Relaxed structures from a DFT study of C2H4 adsorbed on Co/Si-terminated CoSi(100)

They can include metastable forms and reference structures, such as a clean host or a free molecule. Learned potentials proposed many of the starting structures, and made any amorphous part.

A slab (C2Co48H4Si48), relaxed in rev-vdW-DF2 with the first 48 atoms held:
102
Lattice="12.4992 0 0 -3.1248 9.3744 0 0 0 22.5" pbc="T T F"
Co 0 2.219 6
Co 6.25 2.219 6
Co 3.125 5.344 6
Co 9.374 5.344 6
Co 0 8.469 6
Co 6.25 8.469 6
Si 0.983 0 6.055
Si 7.232 0 6.055
Si 4.107 3.125 6.055
Si 10.357 3.125 6.055
Si 0.983 6.25 6.055
Si 7.232 6.25 6.055
Si 4.687 0.58 6.874
Si 10.937 0.58 6.874
Co 2.468 1.562 6.929
Co 8.718 1.562 6.929
Si 1.562 3.704 6.874
Si 7.812 3.704 6.874
Co -0.657 4.687 6.929
Co 5.593 4.687 6.929
Si -1.562 6.829 6.874
Si 4.687 6.829 6.874
Co 2.468 7.812 6.929
Co 8.718 7.812 6.929
Co 4.687 2.468 8.21
Co 10.937 2.468 8.21
Co 1.562 5.593 8.21
Co 7.812 5.593 8.21
Co -1.562 8.718 8.21
Co 4.687 8.718 8.21
Si 0.58 1.562 8.264
Si 6.829 1.562 8.264
Si 3.704 4.687 8.264
Si 9.954 4.687 8.264
Si 0.58 7.812 8.264
Si 6.829 7.812 8.264
Co 5.344 0 9.139
Co 11.594 0 9.139
Si 3.125 0.983 9.084
Si 9.374 0.983 9.084
Co 2.219 3.125 9.139
Co 8.469 3.125 9.139
Si 0 4.107 9.084
Si 6.25 4.107 9.084
Co -0.906 6.25 9.139
Co 5.344 6.25 9.139
Si 3.125 7.232 9.084
Si 9.374 7.232 9.084
Co 0.013 2.216 10.425
Co 6.262 2.229 10.431
Co 3.138 5.342 10.423
Co 9.391 5.339 10.422
Co 0.01 8.465 10.427
Co 6.264 8.465 10.422
Si 4.108 3.13 10.499
Si 10.362 3.121 10.493
Si 0.983 6.245 10.492
Si 7.235 6.253 10.488
Si -2.143 9.373 10.494
Si 4.11 9.373 10.484
Si 4.691 0.573 11.305
Si 10.943 0.565 11.304
Co 2.485 1.536 11.312
Co 8.735 1.53 11.311
Si 1.571 3.695 11.303
Si 7.835 3.691 11.295
Co -0.634 4.66 11.315
Co 5.595 4.693 11.349
Si -1.558 6.816 11.306
Si 4.706 6.816 11.325
Co 2.478 7.79 11.3
Co 8.734 7.782 11.309
Co 4.736 2.489 12.617
Co 10.982 2.484 12.611
Co 1.618 5.616 12.618
Co 7.869 5.601 12.592
Co -1.52 8.737 12.609
Co 4.723 8.718 12.594
Si 0.608 1.543 12.85
Si 6.865 1.526 12.84
Si 9.987 4.666 12.845
Si 0.602 7.798 12.833
Si 3.738 4.668 12.856
Si 6.85 7.77 12.854
Co 2.214 3.075 13.404
Co 8.469 3.062 13.402
Si 6.366 4.04 13.44
Co -0.912 6.195 13.411
Si 3.189 7.208 13.44
Co 2.208 9.323 13.418
Co 8.454 9.316 13.405
Si 3.218 0.949 13.476
Si 9.472 0.927 13.47
Si 0.101 4.068 13.476
Si 9.466 7.196 13.475
Co 5.367 6.151 13.581
C 5.759 6.808 15.508
C 5.148 5.55 15.603
H 6.837 6.895 15.667
H 5.19 7.719 15.697
H 4.083 5.461 15.829
H 5.741 4.681 15.905

A slab (C2Co48H4Si48), relaxed in rev-vdW-DF2 with the first 48 atoms held:
102
Lattice="12.4992 0 0 -3.1248 9.3744 0 0 0 22.5" pbc="T T F"
Co 0 2.219 6
Co 6.25 2.219 6
Co 3.125 5.344 6
Co 9.374 5.344 6
Co 0 8.469 6
Co 6.25 8.469 6
Si 0.983 0 6.055
Si 7.232 0 6.055
Si 4.107 3.125 6.055
Si 10.357 3.125 6.055
Si 0.983 6.25 6.055
Si 7.232 6.25 6.055
Si 4.687 0.58 6.874
Si 10.937 0.58 6.874
Co 2.468 1.562 6.929
Co 8.718 1.562 6.929
Si 1.562 3.704 6.874
Si 7.812 3.704 6.874
Co -0.657 4.687 6.929
Co 5.593 4.687 6.929
Si -1.562 6.829 6.874
Si 4.687 6.829 6.874
Co 2.468 7.812 6.929
Co 8.718 7.812 6.929
Co 4.687 2.468 8.21
Co 10.937 2.468 8.21
Co 1.562 5.593 8.21
Co 7.812 5.593 8.21
Co -1.562 8.718 8.21
Co 4.687 8.718 8.21
Si 0.58 1.562 8.264
Si 6.829 1.562 8.264
Si 3.704 4.687 8.264
Si 9.954 4.687 8.264
Si 0.58 7.812 8.264
Si 6.829 7.812 8.264
Co 5.344 0 9.139
Co 11.594 0 9.139
Si 3.125 0.983 9.084
Si 9.374 0.983 9.084
Co 2.219 3.125 9.139
Co 8.469 3.125 9.139
Si 0 4.107 9.084
Si 6.25 4.107 9.084
Co -0.906 6.25 9.139
Co 5.344 6.25 9.139
Si 3.125 7.232 9.084
Si 9.374 7.232 9.084
Co 0.011 2.219 10.428
Co 6.263 2.211 10.425
Co 9.386 5.341 10.429
Co 3.138 5.351 10.431
Co 0.01 8.463 10.426
Co 6.266 8.465 10.422
Si 7.235 0.004 10.484
Si 4.11 3.123 10.486
Si 10.357 3.125 10.494
Si 7.235 6.248 10.495
Si 0.986 6.251 10.497
Si -2.143 9.37 10.492
Si 4.702 0.564 11.315
Si 10.943 0.57 11.305
Co 2.476 1.541 11.293
Co 8.736 1.535 11.31
Si 1.569 3.701 11.306
Si 7.815 3.69 11.306
Co -0.638 4.664 11.316
Co 5.609 4.655 11.309
Si -1.556 6.821 11.306
Si 4.707 6.82 11.292
Co 2.473 7.816 11.343
Co 8.741 7.787 11.315
Co 4.728 2.459 12.6
Co 10.975 2.491 12.613
Co 1.61 5.617 12.625
Co 7.853 5.61 12.611
Co -1.505 8.75 12.624
Co 4.734 8.739 12.592
Si 6.843 1.514 12.826
Si 0.6 1.556 12.839
Si 9.974 4.665 12.843
Si 0.601 7.782 12.821
Si 6.859 7.799 12.847
Si 3.746 4.652 12.851
Si 3.191 0.959 13.431
Co 2.215 3.071 13.416
Co 8.442 3.062 13.414
Co -0.918 6.199 13.413
Co 5.34 6.2 13.395
Si 3.242 7.171 13.446
Co 8.463 9.324 13.41
Si 9.469 0.943 13.474
Si 0.095 4.071 13.478
Si 6.335 4.064 13.472
Si 9.471 7.197 13.477
Co 2.201 9.265 13.603
C 2.644 8.581 15.543
C 4.959 0.368 15.559
H 5.413 1.344 15.749
H 3.712 8.68 15.75
H 3.924 0.281 15.905
H 2.202 7.633 15.867

A slab (C2Co48H4Si48), relaxed in rev-vdW-DF2 with the first 48 atoms held:
102
Lattice="12.4992 0 0 -3.1248 9.3744 0 0 0 22.5" pbc="T T F"
Co 0 2.219 6
Co 6.25 2.219 6
Co 3.125 5.344 6
Co 9.374 5.344 6
Co 0 8.469 6
Co 6.25 8.469 6
Si 0.983 0 6.055
Si 7.232 0 6.055
Si 4.107 3.125 6.055
Si 10.357 3.125 6.055
Si 0.983 6.25 6.055
Si 7.232 6.25 6.055
Si 4.687 0.58 6.874
Si 10.937 0.58 6.874
Co 2.468 1.562 6.929
Co 8.718 1.562 6.929
Si 1.562 3.704 6.874
Si 7.812 3.704 6.874
Co -0.657 4.687 6.929
Co 5.593 4.687 6.929
Si -1.562 6.829 6.874
Si 4.687 6.829 6.874
Co 2.468 7.812 6.929
Co 8.718 7.812 6.929
Co 4.687 2.468 8.21
Co 10.937 2.468 8.21
Co 1.562 5.593 8.21
Co 7.812 5.593 8.21
Co -1.562 8.718 8.21
Co 4.687 8.718 8.21
Si 0.58 1.562 8.264
Si 6.829 1.562 8.264
Si 3.704 4.687 8.264
Si 9.954 4.687 8.264
Si 0.58 7.812 8.264
Si 6.829 7.812 8.264
Co 5.344 0 9.139
Co 11.594 0 9.139
Si 3.125 0.983 9.084
Si 9.374 0.983 9.084
Co 2.219 3.125 9.139
Co 8.469 3.125 9.139
Si 0 4.107 9.084
Si 6.25 4.107 9.084
Co -0.906 6.25 9.139
Co 5.344 6.25 9.139
Si 3.125 7.232 9.084
Si 9.374 7.232 9.084
Co 0.017 2.214 10.422
Co 6.263 2.218 10.423
Co 3.135 5.34 10.427
Co 9.388 5.34 10.423
Co 0.013 8.466 10.425
Co 6.262 8.479 10.431
Si 7.233 0.006 10.499
Si 4.108 3.119 10.492
Si 10.36 3.128 10.488
Si 0.982 6.248 10.494
Si 7.235 6.248 10.484
Si -2.137 9.371 10.493
Si 4.697 0.57 11.303
Si 10.959 0.566 11.295
Co 2.491 1.536 11.315
Si 1.567 3.692 11.306
Si 7.832 3.69 11.326
Co -0.641 4.658 11.309
Co 5.602 4.665 11.299
Si -1.556 6.814 11.304
Si 4.69 6.822 11.304
Co 2.484 7.786 11.312
Co 8.735 7.779 11.311
Co 8.72 1.568 11.35
Co 4.744 2.491 12.619
Co 10.994 2.476 12.592
Co 1.605 5.612 12.609
Co 7.848 5.594 12.593
Co -1.517 8.734 12.61
Co 4.736 8.737 12.616
Si 0.613 1.541 12.844
Si 3.726 4.673 12.832
Si 6.865 7.776 12.839
Si 6.864 1.543 12.863
Si 9.975 4.645 12.857
Si 0.608 7.793 12.85
Si 9.494 0.912 13.44
Co 2.212 3.071 13.411
Si 6.314 4.084 13.437
Co -0.92 6.191 13.405
Co 5.332 6.198 13.417
Co 2.215 9.325 13.404
Co 8.471 9.31 13.402
Si 3.226 0.943 13.475
Si 0.091 4.072 13.475
Si 3.218 7.198 13.476
Si 9.473 7.176 13.47
Co 8.494 3.02 13.581
C 8.916 3.666 15.509
C 8.195 2.468 15.607
H 9.996 3.66 15.675
H 8.424 4.625 15.679
H 7.125 2.478 15.829
H 8.703 1.548 15.908

A slab (C2Co48H4Si48), relaxed in rev-vdW-DF2 with the first 48 atoms held:
102
Lattice="12.4992 0 0 -3.1248 9.3744 0 0 0 22.5" pbc="T T F"
Co 0 2.219 6
Co 6.25 2.219 6
Co 3.125 5.344 6
Co 9.374 5.344 6
Co 0 8.469 6
Co 6.25 8.469 6
Si 0.983 0 6.055
Si 7.232 0 6.055
Si 4.107 3.125 6.055
Si 10.357 3.125 6.055
Si 0.983 6.25 6.055
Si 7.232 6.25 6.055
Si 4.687 0.58 6.874
Si 10.937 0.58 6.874
Co 2.468 1.562 6.929
Co 8.718 1.562 6.929
Si 1.562 3.704 6.874
Si 7.812 3.704 6.874
Co -0.657 4.687 6.929
Co 5.593 4.687 6.929
Si -1.562 6.829 6.874
Si 4.687 6.829 6.874
Co 2.468 7.812 6.929
Co 8.718 7.812 6.929
Co 4.687 2.468 8.21
Co 10.937 2.468 8.21
Co 1.562 5.593 8.21
Co 7.812 5.593 8.21
Co -1.562 8.718 8.21
Co 4.687 8.718 8.21
Si 0.58 1.562 8.264
Si 6.829 1.562 8.264
Si 3.704 4.687 8.264
Si 9.954 4.687 8.264
Si 0.58 7.812 8.264
Si 6.829 7.812 8.264
Co 5.344 0 9.139
Co 11.594 0 9.139
Si 3.125 0.983 9.084
Si 9.374 0.983 9.084
Co 2.219 3.125 9.139
Co 8.469 3.125 9.139
Si 0 4.107 9.084
Si 6.25 4.107 9.084
Co -0.906 6.25 9.139
Co 5.344 6.25 9.139
Si 3.125 7.232 9.084
Si 9.374 7.232 9.084
Co 0.012 2.218 10.422
Co 6.261 2.216 10.426
Co 3.14 5.343 10.426
Co 9.397 5.357 10.425
Co 0.012 8.463 10.425
Co 6.261 8.466 10.427
Si 4.108 3.123 10.495
Si 10.359 3.133 10.488
Si 0.982 6.248 10.49
Si 7.239 6.251 10.499
Si -2.144 9.361 10.491
Si 4.107 9.373 10.492
Si 4.692 0.567 11.302
Si 10.943 0.584 11.29
Co 2.48 1.532 11.303
Co 8.73 1.543 11.305
Si 1.57 3.695 11.301
Si 7.821 3.699 11.299
Co -0.638 4.675 11.305
Co 5.615 4.663 11.308
Si -1.544 6.802 11.347
Si 4.697 6.822 11.304
Co 2.485 7.783 11.309
Co 8.733 7.778 11.348
Co 4.729 2.483 12.613
Co 10.981 2.521 12.604
Co 1.615 5.612 12.605
Co 7.885 5.605 12.61
Co -1.541 8.714 12.595
Co 4.729 8.745 12.611
Si 6.852 1.543 12.849
Si 0.613 1.554 12.843
Si 3.744 4.671 12.84
Si 0.585 7.775 12.813
Si 6.854 7.801 12.828
Si 10.002 4.696 12.854
Co 11.572 -0.001 13.359
Si 9.471 0.96 13.45
Co 2.224 3.069 13.398
Co 8.464 3.077 13.399
Co 5.346 6.199 13.411
Co 2.199 9.311 13.406
Si 3.201 0.921 13.46
Si 0.113 4.055 13.477
Si 6.351 4.076 13.464
Si 3.224 7.19 13.466
Co -0.864 6.133 13.55
Si 9.455 7.223 13.626
C -1.528 6.421 15.431
C 9.551 6.973 15.519
H -0.769 7.145 15.768
H 8.807 6.237 15.854
H -1.411 5.463 15.955
H 9.447 7.897 16.106
